Relaxed structures from a DFT study of these cases:
- N on O's site with added F near the interface of amorphous SiO2 on amorphous InGaZnO4 (model 2)
- N on O's site near the interface of amorphous SiO2 on amorphous InGaZnO4 (model 2)

They can include metastable forms and reference structures, such as a clean host or a free molecule. Learned potentials proposed many of the starting structures, and made any amorphous part.

A periodic cell (Ga20In20NO149Si35Zn20, charge +4, net moment 1 μB), relaxed in HSE06:
245
Lattice="11 0 0 0 11 0 0 0 26.7144" pbc="T T T"
In 10.836 9.106 0.004
O 6.857 1.282 0.105
O 1.186 6.918 0.076
O 3.514 9.15 0.115
O 7.245 3.738 0.574
Zn 10.748 3.458 0.66
O 6.638 6.781 0.672
O 6.659 9.376 0.798
O 9.496 10.604 0.778
Zn 5.667 10.987 0.836
Zn 2.688 7.675 1.13
Ga 2.445 10.511 1.161
O 9.781 8.016 1.415
Zn 10.875 6.443 1.65
Zn 2.512 2.448 1.732
O 3.803 6.299 1.699
O 1.435 9.105 1.838
O 4.08 0.103 1.859
O 9.075 5.44 1.924
O 1.132 3.956 2.009
O 9.771 2.512 2.135
In 8.354 9.367 2.149
Zn 10.393 0.646 2.169
O 1.43 0.859 2.303
In 5.619 6.672 2.495
In 8.061 3.588 2.723
O 3.634 3.329 2.954
In 2.743 5.183 3.094
O 1.158 6.676 3.143
O 7.243 7.882 3.24
Ga 8.465 6.439 3.424
O 8.974 10.906 3.433
O 6.699 2.284 3.559
O 6.903 5.265 3.557
Ga 1.499 8.47 3.625
Ga 4.522 10.361 3.555
In 0.231 3.127 3.723
O 6.345 10.41 3.71
O 3.407 8.868 3.8
Zn 4.845 2.545 4.174
Zn 1.884 0.6 4.255
O 4.506 6.346 4.341
O 9.624 4.191 4.415
Ga 7.372 0.829 4.465
O 9.662 7.246 4.464
O 3.794 0.701 4.622
O 0.795 9.885 4.699
O 1.643 4.566 4.929
Zn 6.953 8.802 5.021
O 0.57 1.668 5.141
Zn 9.986 10.855 5.132
In 0.049 5.986 5.177
Ga 5.897 5.324 5.252
Ga 3.805 7.769 5.389
O 1.771 7.612 5.562
O 8.753 1.348 5.653
O 4.656 3.942 5.698
O 5.124 9.12 5.895
O 8.418 9.68 6.029
O 6.757 6.867 6.065
O 6.224 1.121 6.208
O 7.239 4.338 6.25
In 9.135 3.301 6.343
Ga 2.876 4.056 6.275
Ga 1.307 9.204 6.392
In 4.442 0.11 6.567
O 2.769 2.3 6.845
O 9.762 5.457 6.838
O 4.095 6.855 7.004
O 0.125 0.069 7.112
Ga 1.003 1.814 7.239
Zn 6.206 2.933 7.194
Ga 7.955 5.915 7.163
O 2.75 9.914 7.223
Zn 7.834 0.585 7.371
O 10.811 3.128 7.549
Zn 5.726 7.864 7.453
Ga 8.848 8.926 7.604
O 10.852 9.035 7.708
O 2.167 4.965 7.771
O 8.03 2.406 8.145
Zn 0.212 4.872 8.231
N 10.904 10.343 8.184
O 8.238 7.427 8.316
Ga 3.122 6.376 8.44
O 4.517 0.543 8.621
Zn 3.33 2.313 8.812
O 5.263 3.238 8.839
O 8.168 10.186 8.802
O 7.3 5.258 8.88
O 1.569 1.463 9.033
O 5.372 8.678 9.102
In 3.53 9.679 9.177
O 10.573 6.303 9.342
O 2.242 7.726 9.369
Ga 5.752 4.746 9.783
O 4.331 5.981 9.795
Ga 8.754 6.014 9.831
Ga 8.582 2.709 9.875
Zn 9.621 10.608 10.134
O 9.914 1.496 10.201
Ga 0.638 7.444 10.251
In 5.365 1.428 10.357
In 6.928 8.944 10.433
Ga 0.644 2.023 10.487
O 9.166 4.318 10.592
O 3.727 2.609 10.77
O 0.011 9.14 10.766
O 1.085 3.772 10.941
O 3.288 10.525 10.997
O 7.258 2.091 11.083
O 8.211 7.183 11.16
O 5.909 10.659 11.342
Ga 4.094 6.911 11.418
O 6.078 4.872 11.594
O 8.491 9.836 11.634
Ga 2.783 3.803 11.706
Zn 10.605 4.677 11.887
In 1.496 10.177 11.866
O 0.181 6.645 11.976
O 5.607 7.888 11.968
O 0.868 1.137 12.11
O 2.946 8.184 12.189
O 3.176 5.558 12.284
In 9.693 8.268 12.411
In 7.401 0.398 12.639
Zn 6.934 3.434 12.588
In 4.401 9.729 12.718
In 6.957 6.382 12.807
Zn 1.621 7.143 13.227
O 2.669 3.355 13.473
O 0.464 8.911 13.517
O 6.138 1.992 13.56
O 10.437 3.669 13.639
O 8.073 4.7 13.592
O 9.009 0.671 13.82
O 2.501 10.438 13.791
In 0.94 2.182 13.886
O 8.474 7.427 13.909
O 5.691 10.597 14.105
In 3.522 5.022 14.334
O 5.351 6.168 14.329
Si 9.2 4.12 14.63
Si 1.248 9.86 14.626
Si 5.604 1.08 14.806
O 0.213 0.063 14.979
O 2.224 6.555 15.043
Si 9.565 10.966 15.131
O 4.122 1.48 15.291
O 9.067 9.448 15.259
O 8.454 2.948 15.429
Si 8.299 8.055 15.415
O 4.139 8.177 15.608
O 1.617 2.468 15.735
Si 5.395 7.154 15.65
O 6.699 8.073 15.651
O 9.806 5.097 15.778
O 1.627 8.996 15.91
O 6.62 1.196 16.059
Si 2.643 7.759 16.105
Si 3.131 2.392 16.175
O 3.885 3.946 16.172
O 9.187 0.695 16.502
Si 8.042 1.825 16.512
O 8.908 7.284 16.665
O 5.195 6.131 16.884
Si 9.384 5.828 17.174
Si 4.691 4.699 17.441
O 3.121 1.943 17.7
O 2.67 7.421 17.656
O 5.926 3.802 17.869
O 8.195 5.048 17.93
O 8.047 2.403 18.003
O 10.565 6.062 18.233
O 0.71 0.759 18.409
Si 7.406 3.775 18.532
O 3.654 4.841 18.634
Si 1.972 1.742 18.811
Si 2.612 7.863 19.223
O 9.828 9.745 19.247
O 1.354 3.151 19.298
O 3.008 9.405 19.458
Si 10.827 0.008 19.556
O 1.144 7.492 19.746
Si 10.878 6.505 19.767
O 2.851 1.037 19.972
O 7.362 3.745 20.135
O 3.644 6.992 20.087
Si 3.8 5.4 20.158
O 9.912 1.091 20.366
O 9.71 7.396 20.461
Si 2.531 10.553 20.504
O 0.157 5.133 20.6
Si 9.276 8.949 20.588
O 0.936 10.432 20.598
Si 1.263 3.95 20.697
O 5.266 5.156 20.697
O 7.681 8.992 20.938
O 2.684 4.652 21.04
Si 6.484 4.362 21.342
Si 9.36 0.538 21.785
O 0.983 2.832 21.841
O 9.786 9.932 21.838
O 7.741 0.482 21.906
O 3.146 10.456 21.969
O 7.362 5.419 22.153
Si 7.206 9.951 22.177
O 5.86 3.209 22.285
O 5.615 9.824 22.269
O 9.99 1.464 22.957
Si 4.376 10.557 22.969
Si 0.414 2.201 23.188
O 4.866 1.032 23.404
Si 8.211 5.8 23.447
O 8.823 7.3 23.357
O 9.541 4.86 23.455
Si 5.278 2.564 23.613
O 7.77 9.629 23.686
O 1.289 1.131 24.08
O 3.906 3.265 24.203
O 0.428 3.388 24.291
Si 8.812 8.578 24.331
O 3.851 9.841 24.321
O 0.834 5.936 24.388
Si 10.701 4.789 24.534
O 6.404 2.761 24.788
O 7.392 5.565 24.797
O 10.235 9.136 24.799
O 3.024 7.335 24.969
Si 3.931 8.628 25.342
O 5.476 8.165 25.415
Si 1.953 6.249 25.495
Si 1.092 1.242 25.679
Si 3.409 3.423 25.715
O 8.117 8.077 25.758
O 2.708 4.856 25.948
O 10.14 4.807 26.091
O 10.654 1.794 26.237
O 2.309 2.272 26.298
Si 6.284 2.778 26.398
O 1.359 10.798 26.387
Zn 8.812 1.046 26.487
Si 6.672 8.123 26.463
In 8.184 5.528 26.64
O 4.687 3.074 26.705

A periodic cell (Ga20In20NO149Si35Zn20, charge +3, net moment 2 μB), relaxed in HSE06:
245
Lattice="11 0 0 0 11 0 0 0 26.7144" pbc="T T T"
O 1.296 6.938 0.037
In 10.925 9.211 0.028
O 3.617 9.181 0.09
Zn 8.944 1.22 0.185
O 6.94 1.401 0.213
Zn 10.719 3.493 0.471
O 7.189 3.891 0.525
O 6.656 6.869 0.68
Zn 5.836 0.058 0.947
O 6.821 9.447 0.851
Ga 2.554 10.581 1.043
O 9.681 10.654 0.985
Zn 2.785 7.706 1.086
O 9.892 7.992 1.358
Zn 2.429 2.626 1.614
Zn 10.974 6.415 1.603
O 3.887 6.338 1.715
O 1.536 9.158 1.728
O 4.182 0.129 1.821
O 9.56 2.516 1.815
O 1.022 4.174 1.832
O 9.078 5.461 1.926
O 1.587 0.93 2.03
In 8.524 9.292 2.239
Zn 10.5 0.773 2.413
In 5.681 6.755 2.541
In 7.883 3.565 2.591
O 3.475 3.386 2.984
In 2.812 5.313 3.167
O 1.219 6.758 3.16
O 7.354 7.819 3.327
O 6.581 2.22 3.477
In 0.017 3.542 3.508
Ga 1.613 8.584 3.529
Ga 4.508 10.394 3.508
O 6.797 5.233 3.58
Ga 8.518 6.228 3.584
O 8.908 10.876 3.555
O 3.521 8.841 3.695
O 6.305 10.371 3.759
Zn 1.909 0.805 4.002
Zn 4.761 2.55 4.13
O 0.23 1.685 4.234
O 9.263 4.213 4.276
Ga 7.335 0.809 4.421
O 4.444 6.355 4.392
O 0.946 10.052 4.465
O 3.751 0.735 4.588
O 9.66 7.192 4.582
O 1.505 4.618 4.949
Zn 6.914 8.806 5.032
Zn 10.099 0.203 5.116
Ga 5.799 5.28 5.29
In 0.255 6.297 5.358
Ga 3.748 7.821 5.409
O 1.8 7.869 5.505
O 8.643 1.426 5.633
O 4.5 3.906 5.69
O 5.072 9.107 5.93
O 6.69 6.815 6.123
O 6.156 1.126 6.201
O 8.141 9.734 6.25
In 9.078 3.315 6.293
Ga 2.718 3.945 6.275
O 7.128 4.295 6.3
Ga 1.247 9.621 6.288
In 4.41 0.103 6.536
O 0.151 0.064 6.782
O 9.703 5.324 6.84
O 2.572 2.207 6.895
O 3.983 6.889 7.045
Zn 6.197 2.843 7.245
Ga 7.905 5.866 7.196
Zn 7.82 0.494 7.306
O 2.764 9.94 7.267
N 10.823 8.541 7.432
Ga 0.887 1.553 7.517
O 10.777 2.979 7.506
Zn 5.659 7.845 7.452
O 0.292 7.422 7.567
Ga 8.826 8.892 7.675
O 2.075 4.918 7.768
O 7.993 2.28 8.178
Zn 0.124 4.73 8.228
O 8.293 7.33 8.367
Ga 3.078 6.285 8.461
O 4.533 0.542 8.636
Zn 3.305 2.232 8.817
O 5.237 3.17 8.881
O 7.272 5.181 8.913
O 8.245 10.084 8.967
O 5.359 8.648 9.119
O 1.575 1.25 9.204
In 3.563 9.711 9.177
O 10.562 6.051 9.538
O 2.318 7.508 9.68
Ga 5.731 4.681 9.815
O 4.325 5.889 9.784
Ga 8.57 2.583 9.884
Ga 8.702 5.911 9.883
O 9.932 1.386 10.209
Zn 9.594 10.515 10.302
In 5.364 1.401 10.385
Ga 0.609 7.283 10.361
In 6.911 8.893 10.462
Ga 0.64 1.909 10.615
O 9.067 4.189 10.673
O 3.672 2.533 10.787
O 10.989 9.034 10.754
O 1.048 3.666 11.009
O 3.273 10.436 11.035
O 7.267 1.985 11.122
O 8.161 7.109 11.198
Ga 3.904 6.945 11.31
O 5.885 10.608 11.375
O 6.058 4.765 11.628
Ga 2.773 3.767 11.717
O 8.455 9.749 11.766
Zn 10.546 4.59 11.903
O 5.493 7.832 11.93
In 1.489 10.045 11.901
O 0.116 6.569 12.099
O 0.824 1.007 12.21
O 3.123 5.537 12.261
O 2.86 8.165 12.323
In 9.64 8.173 12.479
Zn 7.014 3.372 12.585
In 7.363 0.339 12.694
In 6.86 6.327 12.796
In 4.385 9.67 12.761
Zn 1.552 7.094 13.326
O 2.672 3.325 13.491
O 6.132 1.976 13.583
O 8.077 4.672 13.611
O 0.403 8.886 13.558
O 10.429 3.607 13.678
O 8.973 0.689 13.863
In 0.946 2.135 13.93
O 8.363 7.382 13.941
O 2.468 10.404 13.851
O 5.667 10.579 14.141
In 3.519 5.011 14.314
O 5.328 6.165 14.358
Si 9.2 4.1 14.656
Si 1.204 9.833 14.663
Si 5.588 1.074 14.825
O 0.176 0.037 15.036
O 2.199 6.496 15.098
O 9.014 9.432 15.236
Si 9.526 10.952 15.156
O 4.104 1.477 15.295
Si 8.232 8.05 15.428
O 8.459 2.954 15.498
O 4.089 8.168 15.6
Si 5.358 7.164 15.669
O 6.641 8.11 15.697
O 1.617 2.479 15.77
O 9.823 5.117 15.764
O 1.562 8.939 15.938
O 6.593 1.201 16.088
Si 2.608 7.729 16.127
Si 3.139 2.404 16.188
O 3.898 3.952 16.178
O 9.142 0.657 16.538
Si 8.021 1.812 16.55
O 8.86 7.282 16.669
O 5.184 6.149 16.909
Si 9.398 5.843 17.161
Si 4.698 4.706 17.451
O 3.154 1.952 17.711
O 2.68 7.41 17.678
O 5.947 3.828 17.875
O 8.242 5.028 17.923
O 8.025 2.382 18.045
O 10.585 6.127 18.202
O 0.729 0.783 18.401
Si 7.426 3.785 18.543
O 3.669 4.847 18.65
Si 1.989 1.766 18.809
Si 2.632 7.883 19.234
O 9.844 9.768 19.237
O 1.379 3.187 19.265
O 3.028 9.429 19.436
Si 10.844 0.03 19.548
Si 10.89 6.544 19.747
O 1.164 7.522 19.759
O 2.858 1.064 19.978
O 7.404 3.809 20.14
O 3.67 7.016 20.093
Si 3.817 5.421 20.169
O 9.931 1.119 20.347
O 9.724 7.428 20.447
Si 2.549 10.571 20.493
O 0.157 5.16 20.552
Si 9.297 8.981 20.588
O 0.955 10.444 20.58
Si 1.267 3.985 20.666
O 5.276 5.168 20.714
O 7.707 9.016 20.942
O 2.679 4.691 21.036
Si 6.531 4.424 21.352
Si 9.376 0.579 21.776
O 0.972 2.866 21.79
O 9.812 9.973 21.825
O 7.758 0.508 21.88
O 3.18 10.452 21.944
O 7.385 5.517 22.136
Si 7.24 9.978 22.186
O 5.964 3.243 22.286
O 5.65 9.832 22.257
O 9.996 1.523 22.929
Si 4.411 10.581 22.942
Si 0.416 2.264 23.159
O 4.901 1.066 23.324
O 9.616 4.976 23.354
Si 8.262 5.88 23.425
O 8.865 7.385 23.352
Si 5.345 2.579 23.588
O 7.809 9.684 23.692
O 1.335 1.203 23.995
O 3.98 3.307 24.142
O 0.44 3.47 24.235
O 0.929 6.005 24.326
O 3.891 9.887 24.297
Si 8.864 8.648 24.352
Si 10.754 4.896 24.458
O 6.45 2.728 24.781
O 7.471 5.593 24.776
O 10.279 9.207 24.824
O 3.15 7.366 24.934
Si 4.026 8.679 25.32
Si 2.046 6.298 25.448
O 5.592 8.297 25.402
Si 1.161 1.258 25.604
Si 3.465 3.459 25.649
O 8.182 8.105 25.767
O 2.79 4.898 25.88
O 10.167 4.934 26.002
O 10.742 1.808 26.164
O 2.354 2.328 26.2
O 1.481 10.797 26.231
Si 6.316 2.828 26.385
Si 6.749 8.22 26.496
In 8.233 5.66 26.644
O 4.713 3.102 26.665

A periodic cell (Ga20In20NO149Si35Zn20, charge +3, net moment 2 μB), relaxed in HSE06:
245
Lattice="11 0 0 0 11 0 0 0 26.7144" pbc="T T T"
O 1.294 6.925 0.038
In 10.921 9.204 0.025
O 3.617 9.178 0.084
Zn 8.942 1.209 0.191
O 6.936 1.387 0.228
Zn 10.705 3.489 0.484
O 7.185 3.877 0.527
O 6.645 6.854 0.667
O 6.828 9.433 0.848
Zn 5.842 0.041 0.975
Ga 2.552 10.585 1.035
O 9.683 10.644 0.99
Zn 2.784 7.701 1.07
O 9.896 7.98 1.357
Zn 2.413 2.638 1.616
Zn 10.972 6.399 1.611
O 3.866 6.33 1.721
O 1.534 9.158 1.711
O 4.176 0.109 1.829
O 9.56 2.502 1.823
O 1.002 4.19 1.848
O 9.064 5.445 1.919
O 1.584 0.932 2.03
In 8.529 9.278 2.241
Zn 10.496 0.769 2.421
In 5.669 6.733 2.527
In 7.886 3.55 2.592
O 3.447 3.384 3.005
In 2.797 5.32 3.192
O 1.21 6.775 3.184
O 7.33 7.807 3.305
O 6.586 2.211 3.486
In 0.029 3.545 3.541
Ga 1.597 8.588 3.501
Ga 4.497 10.377 3.517
O 6.784 5.218 3.573
Ga 8.498 6.221 3.566
O 8.914 10.861 3.564
O 3.488 8.835 3.73
O 6.299 10.372 3.741
Zn 1.919 0.81 3.999
Zn 4.761 2.549 4.125
O 0.238 1.677 4.253
O 9.26 4.209 4.283
Ga 7.341 0.797 4.434
O 4.429 6.35 4.396
O 9.637 7.209 4.531
O 0.959 10.039 4.462
O 3.757 0.733 4.588
O 1.482 4.643 4.965
Zn 6.893 8.791 5.001
Zn 10.108 0.181 5.128
Ga 5.797 5.272 5.286
In 0.206 6.345 5.395
Ga 3.739 7.807 5.43
O 8.665 1.419 5.637
O 1.775 7.841 5.606
O 4.499 3.906 5.691
O 5.074 9.095 5.916
O 6.691 6.798 6.102
O 6.178 1.131 6.193
O 8.09 9.74 6.222
In 9.088 3.318 6.292
Ga 2.709 3.952 6.269
O 7.144 4.291 6.299
Ga 1.291 9.606 6.275
In 4.444 0.1 6.525
O 0.168 0.007 6.802
O 9.729 5.374 6.834
O 2.565 2.215 6.889
O 4.003 6.89 7.062
Zn 6.219 2.838 7.249
Ga 7.902 5.863 7.2
Zn 7.843 0.497 7.316
N 10.663 8.352 7.296
O 2.801 9.963 7.253
Zn 5.684 7.845 7.45
Ga 0.889 1.534 7.51
O 10.792 2.982 7.488
Ga 8.75 8.875 7.639
O 2.086 4.931 7.772
O 8.02 2.284 8.175
Zn 0.144 4.734 8.225
O 0.49 8.403 8.199
O 8.153 7.354 8.376
Ga 3.128 6.258 8.485
O 4.561 0.567 8.625
Zn 3.317 2.234 8.807
O 5.265 3.166 8.883
O 7.342 5.116 8.914
O 8.268 10.095 8.944
O 5.365 8.68 9.099
O 1.59 1.242 9.193
In 3.588 9.758 9.17
O 10.557 6.132 9.435
Ga 5.782 4.668 9.819
O 4.401 5.882 9.773
O 2.391 7.412 9.796
Ga 8.602 2.586 9.883
Ga 8.734 5.897 9.89
O 9.955 1.375 10.195
Ga 0.613 7.298 10.339
Zn 9.605 10.504 10.299
In 5.393 1.419 10.383
In 6.912 8.877 10.45
Ga 0.661 1.901 10.61
O 9.145 4.186 10.659
O 3.683 2.525 10.777
O 10.99 9.034 10.816
O 1.069 3.663 10.993
O 3.271 10.421 11.037
O 7.301 1.989 11.123
O 8.176 7.092 11.196
Ga 3.867 6.958 11.279
O 5.889 10.613 11.363
O 6.102 4.741 11.63
Ga 2.791 3.763 11.71
O 8.449 9.735 11.75
Zn 10.582 4.575 11.932
O 5.49 7.826 11.901
In 1.5 10.037 11.932
O 0.124 6.554 12.076
O 0.836 1.006 12.208
O 3.144 5.531 12.249
O 2.872 8.171 12.374
In 9.646 8.165 12.479
Zn 7.043 3.36 12.606
In 7.37 0.326 12.685
In 6.857 6.324 12.787
In 4.399 9.657 12.757
Zn 1.543 7.091 13.33
O 2.681 3.324 13.485
O 6.139 1.963 13.576
O 8.101 4.67 13.614
O 0.4 8.864 13.591
O 10.447 3.59 13.689
O 8.974 0.671 13.861
In 0.968 2.116 13.934
O 8.358 7.381 13.936
O 2.458 10.413 13.87
O 5.672 10.569 14.138
In 3.524 5.014 14.306
O 5.336 6.163 14.356
Si 9.215 4.09 14.662
Si 1.202 9.823 14.684
Si 5.593 1.065 14.82
O 0.173 0.029 15.047
O 2.199 6.488 15.101
O 9.016 9.421 15.245
Si 9.525 10.941 15.159
O 4.111 1.474 15.289
Si 8.232 8.04 15.427
O 8.464 2.945 15.498
O 4.091 8.158 15.607
Si 5.363 7.159 15.671
O 6.642 8.109 15.699
O 1.628 2.478 15.772
O 9.84 5.102 15.772
O 1.57 8.935 15.959
O 6.595 1.195 16.085
Si 2.611 7.717 16.133
Si 3.15 2.401 16.187
O 3.908 3.949 16.173
O 9.139 0.648 16.541
Si 8.022 1.804 16.55
O 8.858 7.264 16.663
O 5.194 6.142 16.91
Si 9.407 5.833 17.164
Si 4.706 4.7 17.448
O 3.163 1.947 17.709
O 2.684 7.39 17.682
O 5.955 3.822 17.873
O 8.255 5.016 17.93
O 8.027 2.371 18.046
O 10.593 6.127 18.201
O 0.734 0.777 18.395
Si 7.432 3.775 18.545
O 3.677 4.838 18.648
Si 1.994 1.759 18.804
Si 2.639 7.871 19.236
O 9.847 9.761 19.232
O 1.383 3.179 19.262
O 3.033 9.419 19.432
Si 10.847 0.023 19.542
Si 10.896 6.538 19.749
O 1.171 7.513 19.767
O 2.862 1.055 19.972
O 7.405 3.793 20.142
O 3.679 7.006 20.095
Si 3.821 5.41 20.168
O 9.934 1.111 20.342
O 9.729 7.421 20.447
Si 2.552 10.562 20.486
O 0.158 5.15 20.55
Si 9.3 8.974 20.584
O 0.958 10.435 20.572
Si 1.269 3.976 20.663
O 5.277 5.152 20.719
O 7.711 9.008 20.938
O 2.681 4.683 21.033
Si 6.535 4.413 21.354
Si 9.378 0.571 21.77
O 0.975 2.857 21.787
O 9.815 9.966 21.821
O 7.76 0.499 21.876
O 3.181 10.442 21.938
O 7.392 5.512 22.127
Si 7.241 9.969 22.18
O 5.974 3.236 22.297
O 5.651 9.822 22.251
O 9.996 1.516 22.924
Si 4.412 10.572 22.935
Si 0.417 2.257 23.155
O 4.902 1.056 23.317
O 8.868 7.376 23.35
O 9.617 4.966 23.353
Si 8.264 5.871 23.419
Si 5.347 2.566 23.591
O 7.809 9.674 23.688
O 1.332 1.197 23.997
O 3.982 3.294 24.147
O 0.44 3.46 24.234
O 0.928 5.995 24.327
Si 8.863 8.638 24.349
O 3.889 9.878 24.29
Si 10.753 4.886 24.459
O 6.448 2.705 24.79
O 7.467 5.581 24.767
O 10.277 9.201 24.822
O 3.148 7.358 24.936
Si 4.026 8.673 25.314
Si 2.045 6.288 25.448
O 5.592 8.293 25.397
Si 1.154 1.258 25.605
Si 3.465 3.45 25.652
O 8.181 8.092 25.764
O 2.794 4.891 25.88
O 10.164 4.923 26.001
O 10.736 1.806 26.168
O 2.347 2.328 26.205
O 1.476 10.797 26.229
Si 6.311 2.809 26.393
Si 6.748 8.21 26.491
In 8.226 5.644 26.636
O 4.709 3.089 26.671

A periodic cell (Ga20In20NO149Si35Zn20, charge +2, net moment 1 μB), relaxed in HSE06:
245
Lattice="11 0 0 0 11 0 0 0 26.7144" pbc="T T T"
O 1.303 6.952 0.02
In 10.944 9.191 0.03
O 3.598 9.162 0.093
Zn 8.942 1.194 0.203
O 6.931 1.385 0.205
Zn 10.69 3.473 0.496
O 7.182 3.882 0.524
O 6.679 6.868 0.682
O 6.841 9.44 0.866
Zn 5.854 0.049 0.992
O 9.704 10.632 0.995
Zn 2.77 7.687 1.127
Ga 2.552 10.573 1.055
O 9.877 7.951 1.314
Zn 2.4 2.626 1.648
Zn 10.979 6.401 1.623
O 3.929 6.338 1.709
O 1.524 9.162 1.739
O 4.185 0.108 1.83
O 9.515 2.474 1.786
O 0.994 4.147 1.838
O 9.084 5.423 1.922
O 1.594 0.918 2.044
In 8.558 9.265 2.252
Zn 10.491 0.783 2.43
In 7.888 3.541 2.597
In 5.711 6.761 2.552
O 3.467 3.399 2.997
O 1.297 6.762 3.07
In 2.856 5.338 3.193
O 7.382 7.805 3.344
O 6.566 2.21 3.479
Ga 1.606 8.563 3.548
Ga 4.502 10.382 3.525
In 0.073 3.582 3.584
O 6.816 5.221 3.586
Ga 8.544 6.196 3.585
O 8.903 10.861 3.562
O 3.513 8.837 3.713
O 6.302 10.363 3.756
Zn 1.881 0.748 4.031
Zn 4.746 2.545 4.142
O 0.219 1.682 4.218
O 9.265 4.197 4.284
Ga 7.319 0.802 4.433
O 4.475 6.362 4.397
O 9.761 7.18 4.455
O 0.927 10.009 4.496
O 3.74 0.732 4.591
O 1.501 4.655 4.964
Zn 6.949 8.812 5.05
Zn 10.083 0.189 5.131
Ga 5.825 5.28 5.3
Ga 3.755 7.816 5.428
In 0.242 6.354 5.499
O 1.821 7.792 5.497
O 8.63 1.427 5.627
O 4.511 3.921 5.688
O 5.085 9.105 5.924
O 6.72 6.809 6.12
O 6.152 1.1 6.204
In 9.079 3.314 6.296
Ga 2.727 3.978 6.278
O 7.156 4.295 6.321
Ga 1.15 9.544 6.342
O 8.175 9.692 6.282
In 4.392 0.083 6.536
O 0.147 0.112 6.771
O 9.744 5.404 6.834
O 2.575 2.243 6.891
O 4.024 6.886 7.055
Ga 7.917 5.885 7.231
O 2.738 9.912 7.243
Zn 7.841 0.438 7.313
Zn 6.231 2.81 7.251
Zn 5.701 7.862 7.45
N 10.84 8.529 7.365
Ga 0.889 1.578 7.501
O 10.788 3.021 7.47
Ga 8.959 8.856 7.703
O 2.074 4.969 7.755
O 8.021 2.253 8.168
Zn 0.143 4.742 8.237
O 0.593 7.8 8.153
O 8.252 7.334 8.417
Ga 3.11 6.305 8.474
O 4.512 0.529 8.628
Zn 3.316 2.235 8.808
O 5.258 3.13 8.878
O 7.292 5.12 8.912
O 8.25 10.059 8.968
O 5.343 8.654 9.108
O 1.577 1.279 9.188
In 3.536 9.699 9.156
O 10.532 5.913 9.623
Ga 5.737 4.643 9.819
O 4.351 5.845 9.773
O 2.425 7.451 9.83
Ga 8.564 2.561 9.888
Ga 8.674 5.859 9.923
Ga 0.545 7.366 10.133
O 9.94 1.383 10.199
Zn 9.589 10.514 10.298
In 5.347 1.367 10.388
In 6.918 8.869 10.429
Ga 0.646 1.9 10.616
O 10.983 9.072 10.743
O 3.678 2.534 10.782
O 8.993 4.141 10.764
O 1.056 3.654 11.012
O 3.265 10.425 11.02
O 7.261 1.937 11.107
O 8.142 7.086 11.207
Ga 3.841 6.97 11.267
O 5.879 10.582 11.374
O 6.063 4.733 11.631
Ga 2.782 3.775 11.706
Zn 10.573 4.652 11.843
O 8.45 9.729 11.763
O 5.473 7.813 11.895
In 1.495 10.025 11.916
O 0.105 6.614 12.046
O 0.825 1 12.209
O 3.111 5.548 12.249
O 2.879 8.19 12.401
In 9.646 8.151 12.457
Zn 7.075 3.362 12.551
In 7.364 0.316 12.683
In 6.831 6.323 12.784
In 4.395 9.658 12.754
Zn 1.523 7.093 13.282
O 2.683 3.333 13.484
O 6.155 1.978 13.566
O 8.058 4.678 13.638
O 0.39 8.906 13.565
O 10.434 3.632 13.659
O 8.959 0.681 13.871
In 0.943 2.155 13.907
O 8.344 7.39 13.934
O 2.458 10.437 13.867
O 5.666 10.584 14.141
In 3.509 5.035 14.292
O 5.32 6.175 14.366
Si 9.209 4.109 14.645
Si 1.196 9.849 14.666
Si 5.598 1.087 14.806
O 0.166 0.046 15.053
O 2.181 6.506 15.083
Si 9.52 10.947 15.161
O 4.114 1.498 15.276
O 9.011 9.428 15.254
Si 8.223 8.048 15.42
O 8.495 2.951 15.503
O 4.081 8.171 15.616
Si 5.352 7.172 15.675
O 6.633 8.118 15.706
O 1.616 2.486 15.754
O 9.832 5.12 15.764
O 1.555 8.951 15.941
O 6.591 1.222 16.08
Si 2.591 7.731 16.113
Si 3.139 2.416 16.163
O 3.893 3.967 16.168
O 9.129 0.647 16.548
Si 8.025 1.816 16.542
O 8.846 7.277 16.666
O 5.187 6.157 16.919
Si 9.395 5.843 17.154
Si 4.696 4.709 17.44
O 3.155 1.957 17.688
O 2.658 7.4 17.667
O 5.944 3.831 17.871
O 8.244 5.026 17.926
O 8.02 2.382 18.042
O 10.581 6.128 18.2
O 0.738 0.778 18.391
Si 7.422 3.784 18.538
O 3.672 4.84 18.647
Si 1.999 1.762 18.791
Si 2.627 7.875 19.22
O 9.858 9.76 19.232
O 1.387 3.178 19.261
O 3.029 9.421 19.427
Si 10.853 0.027 19.539
Si 10.89 6.538 19.743
O 1.162 7.519 19.762
O 2.874 1.056 19.954
O 7.396 3.804 20.139
O 3.668 7.011 20.08
Si 3.82 5.418 20.162
O 9.937 1.115 20.335
O 9.726 7.421 20.448
O 0.163 5.151 20.545
Si 2.56 10.568 20.482
Si 9.304 8.977 20.583
O 0.966 10.449 20.575
Si 1.274 3.976 20.661
O 5.279 5.175 20.715
O 7.714 9.018 20.935
O 2.685 4.686 21.031
Si 6.527 4.419 21.354
Si 9.384 0.577 21.765
O 0.983 2.855 21.784
O 9.822 9.972 21.816
O 7.766 0.509 21.866
O 3.193 10.454 21.933
O 7.389 5.503 22.143
Si 7.248 9.98 22.18
O 5.946 3.241 22.285
O 5.658 9.832 22.254
O 10.004 1.52 22.917
Si 4.416 10.574 22.944
Si 0.427 2.257 23.157
O 4.903 1.059 23.327
O 8.859 7.388 23.342
O 9.628 4.982 23.354
Si 8.271 5.878 23.429
Si 5.338 2.575 23.594
O 7.825 9.692 23.682
O 1.339 1.196 23.997
O 3.972 3.299 24.149
O 0.447 3.465 24.225
O 0.94 5.995 24.324
Si 8.872 8.649 24.349
O 3.894 9.871 24.292
Si 10.763 4.89 24.463
O 6.447 2.727 24.78
O 7.485 5.592 24.782
O 10.29 9.198 24.819
O 3.168 7.352 24.916
Si 4.026 8.67 25.33
Si 2.057 6.299 25.446
O 5.596 8.304 25.419
Si 1.161 1.253 25.609
Si 3.46 3.452 25.66
O 8.18 8.114 25.754
O 2.795 4.896 25.885
O 10.173 4.918 26.001
O 10.737 1.798 26.154
O 2.347 2.327 26.204
O 1.49 10.794 26.231
Si 6.314 2.815 26.388
Si 6.761 8.222 26.505
O 4.711 3.09 26.666
In 8.244 5.648 26.655
